Relaxed surfaces of Ca2Ga2Se2S3 (P-3m1)

Miller indices refer to the conventional cell with roughly a = 4.0 Å, c = 17.0 Å. A slab's termination, or an adsorbate's site, needn't be the most stable one. Unless it was free, the lattice is the bulk crystal's, which may come from another functional.

A (0001) slab (2 Ca, 2 Ga, 3 S and 2 Se atoms), relaxed in r2SCAN+rVV10:
9
Lattice="3.9488 0 0 -1.9744 3.4198 0 0 0 27.9516" pbc="T T F"
Se 1.974 1.14 7.549
Ga 0 2.28 8.598
S 0 2.28 10.778
Ca 1.974 1.14 12.312
S 0 0 13.976
Ca 0 2.28 15.639
S 1.974 1.14 17.174
Ga 1.974 1.14 19.353
Se 0 2.28 20.403

A (0001) slab (4 Ca, 4 Ga, 6 S and 4 Se atoms), relaxed in r2SCAN+rVV10 with the first 10 atoms held:
18
Lattice="3.9488 0 0 -1.9744 3.4198 0 0 0 44.0833" pbc="T T F"
S 0 0 13.976
Ca 0 2.28 15.632
S 1.974 1.14 17.157
Ga 1.974 1.14 19.354
Se 0 2.28 20.442
Se 1.974 1.14 23.642
Ga 0 2.28 24.729
S 0 2.28 26.927
Ca 1.974 1.14 28.451
S 0 0 30.108
Se 1.974 1.14 7.549
Ga 0 2.28 8.598
S 0 2.28 10.778
Ca 1.974 1.14 12.312
Ca 0 2.28 31.771
S 1.974 1.14 33.305
Ga 1.974 1.14 35.485
Se 0 2.28 36.534
